Relaxed structures: F-43m ZnS(111)A on P-3m1 Nd2O3(0001)

4 cells of ZnS(111)A on 4 of Nd2O3(0001), with [01-1] along [11-20]; the film is strained by +1.1% and +1.1% in the plane and −0.7% along its normal. The learned potential PET-MAD placed the film on the substrate, for up to three pairs of terminations. DFT then relaxed up to 6 Å on each side of the interface, with the rest of the substrate held and the rest of the film rigid, and the same atoms of each slab alone.

The interface (32 Nd, 48 O, 32 S and 32 Zn atoms), relaxed in r2SCAN+rVV10:
144
Lattice="7.6823 0 0 -3.8412 6.6531 0 0 0 61.44" pbc="T T F"
O 0 2.216 6.895
O 3.841 2.216 6.895
O -1.921 5.543 6.895
O 1.92 5.543 6.895
Nd 1.919 1.106 7.577
Nd 5.76 1.106 7.577
Nd -0.001 4.432 7.577
Nd 3.84 4.432 7.577
O 0.003 0.006 9.146
O 3.845 0.006 9.146
O -1.917 3.333 9.146
O 1.924 3.333 9.146
Nd -0.002 2.217 10.679
Nd 3.839 2.217 10.679
Nd -1.923 5.543 10.679
Nd 1.919 5.543 10.679
O 1.922 1.11 11.374
O 5.764 1.11 11.374
O 0.002 4.436 11.374
O 3.843 4.436 11.374
O 0 2.218 13.184
O 3.841 2.218 13.184
O -1.921 5.544 13.184
O 1.921 5.544 13.184
Nd 1.921 1.109 13.827
Nd 5.762 1.109 13.827
Nd 0 4.435 13.827
Nd 3.841 4.435 13.827
O 0 0 15.304
O 3.841 0 15.304
O -1.921 3.327 15.304
O 1.921 3.327 15.304
Nd 0 2.218 16.782
Nd 3.841 2.218 16.782
Nd -1.921 5.544 16.782
Nd 1.921 5.544 16.782
O 1.921 1.109 17.424
O 5.762 1.109 17.424
O 0 4.435 17.424
O 3.841 4.435 17.424
O 0 2.218 19.168
O 3.841 2.218 19.168
O -1.921 5.544 19.168
O 1.921 5.544 19.168
Nd 1.921 1.109 19.81
Nd 5.762 1.109 19.81
Nd 0 4.435 19.81
Nd 3.841 4.435 19.81
O 0 0 21.288
O 3.841 0 21.288
O -1.921 3.327 21.288
O 1.921 3.327 21.288
Nd 0 2.218 22.765
Nd 3.841 2.218 22.765
Nd -1.921 5.544 22.765
Nd 1.921 5.544 22.765
O 1.921 1.109 23.407
O 5.762 1.109 23.407
O 0 4.435 23.407
O 3.841 4.435 23.407
O 3.841 2.218 25.077
O 0 2.241 25.211
O -1.901 5.533 25.211
O 1.901 5.533 25.211
Nd 1.954 1.128 25.8
Nd 5.729 1.128 25.8
Nd 3.841 4.398 25.8
Nd 0 4.436 25.886
O 3.841 0.206 27.273
O 2.098 3.225 27.273
O 5.585 3.225 27.273
O 0.001 0.001 27.392
Nd 3.842 2.219 28.745
Nd 0.001 2.189 28.803
O 0.001 4.437 28.76
Nd -1.946 5.561 28.803
Nd 1.947 5.561 28.803
O 1.918 1.109 29.474
O 5.765 1.109 29.474
O 3.842 4.44 29.474
Zn 1.842 1.065 31.503
Zn 5.842 1.065 31.503
Zn 3.842 4.529 31.503
S 0.001 2.357 31.876
S -1.8 5.477 31.877
S 1.802 5.477 31.877
S 3.842 2.22 31.981
Zn 0.002 2.233 34.209
Zn -1.908 5.54 34.209
Zn 1.911 5.54 34.209
Zn 3.843 2.22 34.329
S 0.002 0.003 34.965
S -1.911 3.334 34.998
S 1.914 3.334 34.998
S 0.002 6.646 34.998
Zn 0.002 0.003 37.319
Zn 3.843 0.003 37.319
Zn -1.919 3.329 37.319
Zn 1.922 3.329 37.319
S 1.922 1.111 38.07
S 5.763 1.111 38.07
S 0.002 4.438 38.07
S 3.843 4.438 38.07
Zn 1.922 1.111 40.399
Zn 5.763 1.111 40.399
Zn 0.002 4.438 40.399
Zn 3.843 4.438 40.399
S 0.002 2.22 41.15
S 3.843 2.22 41.15
S -1.919 5.547 41.15
S 1.922 5.547 41.15
Zn 0.002 2.22 43.479
Zn 3.843 2.22 43.479
Zn -1.919 5.547 43.479
Zn 1.922 5.547 43.479
S 0.002 0.003 44.23
S 3.843 0.003 44.23
S -1.919 3.329 44.23
S 1.922 3.329 44.23
Zn 0.002 0.003 46.559
Zn 3.843 0.003 46.559
Zn -1.919 3.329 46.559
Zn 1.922 3.329 46.559
S 1.922 1.111 47.31
S 5.763 1.111 47.31
S 0.002 4.438 47.31
S 3.843 4.438 47.31
Zn 1.919 1.086 49.64
Zn 5.762 1.113 49.632
Zn -0.025 4.453 49.639
Zn 3.865 4.454 49.639
S 0.003 2.225 50.329
S 3.837 2.225 50.327
S 1.919 5.543 50.325
S -1.92 5.548 50.531
Zn 0.139 2.308 52.631
Zn 3.698 2.304 52.629
Zn 1.921 5.384 52.628
Zn -1.923 5.548 52.936
S 3.917 0.047 53.497
S 7.606 0.05 53.496
S 5.76 3.243 53.51
S 1.92 3.331 53.59
Zn 5.761 1.112 54.292

The strained slab of F-43m ZnS(111)A alone (32 S and 32 Zn atoms), relaxed in r2SCAN+rVV10:
64
Lattice="7.6823 0 0 -3.8412 6.6531 0 0 0 35.84" pbc="T T F"
Zn 1.811 1.055 6.665
Zn 5.882 1.05 6.663
Zn 3.841 4.577 6.665
S 3.846 2.227 6.797
S 0.003 2.363 6.759
S -1.802 5.486 6.758
S 1.803 5.485 6.757
Zn 0.003 2.236 9.081
Zn -1.905 5.543 9.081
Zn 1.911 5.543 9.08
Zn 3.846 2.224 9.178
S 0.003 0.004 9.872
S 3.844 0.002 9.883
S -1.913 3.334 9.884
S 1.92 3.334 9.883
Zn 0.003 0.005 12.204
Zn 3.844 0.005 12.204
Zn -1.918 3.332 12.204
Zn 1.924 3.332 12.204
S 1.923 1.114 12.955
S 5.765 1.114 12.955
S 0.003 4.441 12.955
S 3.844 4.441 12.955
Zn 1.923 1.114 15.284
Zn 5.765 1.114 15.284
Zn 0.003 4.44 15.284
Zn 3.844 4.44 15.284
S 0.003 2.223 16.035
S 3.844 2.223 16.035
S -1.918 5.549 16.035
S 1.923 5.549 16.035
Zn 0.003 2.223 18.364
Zn 3.844 2.223 18.364
Zn -1.918 5.549 18.364
Zn 1.923 5.549 18.364
S 0.003 0.005 19.115
S 3.844 0.005 19.115
S -1.918 3.332 19.115
S 1.924 3.332 19.115
Zn 0.003 0.005 21.444
Zn 3.844 0.005 21.444
Zn -1.918 3.332 21.444
Zn 1.924 3.332 21.444
S 1.923 1.114 22.195
S 5.765 1.114 22.195
S 0.003 4.441 22.195
S 3.844 4.441 22.195
Zn 1.92 1.089 24.525
Zn 5.763 1.116 24.517
Zn -0.024 4.455 24.525
Zn 3.866 4.456 24.524
S 0.004 2.228 25.214
S 3.838 2.227 25.212
S 1.92 5.546 25.21
S -1.919 5.551 25.417
Zn 0.14 2.31 27.516
Zn 3.7 2.307 27.514
Zn 1.923 5.387 27.514
Zn -1.922 5.551 27.821
S 3.918 0.049 28.383
S 7.607 0.052 28.382
S 5.761 3.246 28.395
S 1.921 3.333 28.475
Zn 5.762 1.115 29.177

The interface (32 Nd, 48 O, 32 S and 32 Zn atoms), relaxed in r2SCAN+rVV10:
144
Lattice="7.6823 0 0 -3.8412 6.6531 0 0 0 61.44" pbc="T T F"
O 0 2.216 6.825
O 3.841 2.216 6.825
O -1.921 5.543 6.825
O 1.92 5.543 6.825
Nd 1.919 1.106 7.507
Nd 5.76 1.106 7.507
Nd -0.001 4.432 7.507
Nd 3.84 4.432 7.507
O 0.003 0.006 9.076
O 3.845 0.006 9.076
O -1.917 3.333 9.076
O 1.924 3.333 9.076
Nd -0.002 2.217 10.609
Nd 3.839 2.217 10.609
Nd -1.923 5.543 10.609
Nd 1.919 5.543 10.609
O 1.922 1.11 11.303
O 5.764 1.11 11.303
O 0.002 4.436 11.303
O 3.843 4.436 11.303
O 0 2.218 13.114
O 3.841 2.218 13.114
O -1.921 5.544 13.114
O 1.921 5.544 13.114
Nd 1.921 1.109 13.756
Nd 5.762 1.109 13.756
Nd 0 4.435 13.756
Nd 3.841 4.435 13.756
O 0 0 15.234
O 3.841 0 15.234
O -1.921 3.327 15.234
O 1.921 3.327 15.234
Nd 0 2.218 16.711
Nd 3.841 2.218 16.711
Nd -1.921 5.544 16.711
Nd 1.921 5.544 16.711
O 1.921 1.109 17.354
O 5.762 1.109 17.354
O 0 4.435 17.354
O 3.841 4.435 17.354
O 0 2.218 19.098
O 3.841 2.218 19.098
O -1.921 5.544 19.098
O 1.921 5.544 19.098
Nd 1.921 1.109 19.74
Nd 5.762 1.109 19.74
Nd 0 4.435 19.74
Nd 3.841 4.435 19.74
O 0 0 21.218
O 3.841 0 21.218
O -1.921 3.327 21.218
O 1.921 3.327 21.218
Nd 0 2.218 22.695
Nd 3.841 2.218 22.695
Nd -1.921 5.544 22.695
Nd 1.921 5.544 22.695
O 1.921 1.109 23.337
O 5.762 1.109 23.337
O 0 4.435 23.337
O 3.841 4.435 23.337
O -1.915 5.563 24.997
O 1.914 5.563 24.997
O 0 2.184 25.412
O 3.841 2.171 25.416
Nd 0 4.503 25.739
Nd 3.841 4.497 25.714
Nd 1.914 0.984 25.868
Nd 5.768 0.984 25.868
O 3.84 6.294 27.215
O -0.001 6.257 27.284
O -1.955 3.834 27.364
O 1.954 3.834 27.363
O 1.957 1.307 28.334
O 5.723 1.307 28.333
Nd -0.001 2.538 28.527
Nd 3.84 2.515 28.469
Nd -1.973 5.687 28.781
Nd 1.971 5.687 28.78
O 3.84 4.325 29.819
O -0.002 4.528 29.851
S -0.003 0.676 30.496
Zn 3.839 4.387 31.756
Zn -0.003 4.471 31.793
Zn 1.647 1.056 32.162
Zn 6.03 1.056 32.162
S 3.838 2.065 32.454
S -1.943 5.451 32.704
S 1.938 5.451 32.704
S -0.003 2.45 33.03
Zn 3.837 2.128 34.889
Zn -1.927 5.478 35.039
Zn 1.919 5.478 35.039
Zn -0.004 2.251 35.288
S 1.998 3.282 35.829
S 5.677 3.282 35.829
S -0.004 6.6 35.772
S 3.837 6.62 35.805
Zn 1.917 3.286 38.139
Zn 5.758 3.286 38.139
Zn -0.004 6.612 38.139
Zn 3.837 6.612 38.139
S 1.917 1.068 38.889
S 5.758 1.068 38.889
S -0.004 4.395 38.889
S 3.837 4.395 38.889
Zn 1.917 1.068 41.218
Zn 5.758 1.068 41.218
Zn -0.004 4.395 41.218
Zn 3.837 4.395 41.218
S -0.004 2.177 41.969
S 3.837 2.177 41.969
S -1.925 5.503 41.969
S 1.917 5.503 41.969
Zn -0.004 2.177 44.298
Zn 3.837 2.177 44.298
Zn -1.925 5.503 44.298
Zn 1.917 5.503 44.298
S 1.917 3.286 45.049
S 5.758 3.286 45.049
S -0.004 6.612 45.049
S 3.837 6.612 45.049
Zn 1.917 3.286 47.378
Zn 5.758 3.286 47.378
Zn -0.004 6.612 47.378
Zn 3.837 6.612 47.378
S 1.917 1.068 48.129
S 5.758 1.068 48.129
S -0.004 4.395 48.129
S 3.837 4.395 48.129
Zn 5.754 1.067 50.446
Zn 1.914 1.051 50.464
Zn -0.021 4.405 50.464
Zn 3.851 4.405 50.463
S 0.004 2.185 51.214
S 3.823 2.186 51.216
S -1.927 5.504 51.191
S 1.917 5.49 51.218
Zn -0.408 1.949 53.481
Zn 4.229 1.951 53.482
Zn -1.931 5.509 53.545
Zn 1.912 5.963 53.483
S 5.752 3.326 54.386
S -0.039 6.597 54.394
S 3.862 6.597 54.392

The strained slab of F-43m ZnS(111)A alone (32 S and 32 Zn atoms), relaxed in r2SCAN+rVV10:
64
Lattice="7.6823 0 0 -3.8412 6.6531 0 0 0 38.4" pbc="T T F"
S -0.013 0.025 7.172
Zn 1.664 0.992 8.603
Zn 5.993 0.993 8.603
Zn 3.829 4.741 8.602
S 3.828 2.241 9.067
Zn -0.013 4.46 9.475
S -0.013 2.259 9.68
S -1.919 5.56 9.681
S 1.894 5.56 9.68
Zn 3.828 2.241 11.515
Zn -0.013 2.255 11.993
Zn -1.922 5.561 11.993
Zn 1.896 5.561 11.992
S 3.828 0.092 12.612
S 1.967 3.316 12.612
S 5.688 3.315 12.612
S -0.013 0.024 12.663
Zn -0.014 0.023 14.953
Zn 3.828 0.023 14.953
Zn -1.934 3.349 14.953
Zn 1.907 3.349 14.953
S 1.907 1.132 15.704
S 5.748 1.132 15.704
S -0.014 4.458 15.704
S 3.828 4.458 15.704
Zn 1.907 1.131 18.033
Zn 5.748 1.131 18.033
Zn -0.014 4.458 18.033
Zn 3.828 4.458 18.033
S -0.014 2.24 18.784
S 3.828 2.24 18.784
S -1.934 5.567 18.784
S 1.907 5.567 18.784
Zn -0.014 2.24 21.113
Zn 3.828 2.24 21.113
Zn -1.934 5.567 21.113
Zn 1.907 5.567 21.113
S -0.014 0.023 21.864
S 3.828 0.023 21.864
S -1.934 3.349 21.864
S 1.907 3.349 21.864
Zn -0.014 0.023 24.193
Zn 3.828 0.023 24.193
Zn -1.934 3.349 24.193
Zn 1.907 3.349 24.193
S 1.907 1.132 24.944
S 5.748 1.132 24.944
S -0.014 4.458 24.944
S 3.828 4.458 24.944
Zn 1.904 1.115 27.278
Zn 5.744 1.131 27.261
Zn -0.031 4.468 27.278
Zn 3.841 4.468 27.277
S -0.006 2.248 28.029
S 3.813 2.249 28.03
S -1.937 5.567 28.005
S 1.907 5.553 28.032
Zn -0.418 2.013 30.295
Zn 4.219 2.014 30.297
Zn 1.902 6.026 30.297
Zn -1.94 5.572 30.359
S 0.011 0.007 31.207
S 3.792 0.008 31.208
S -1.94 3.389 31.2
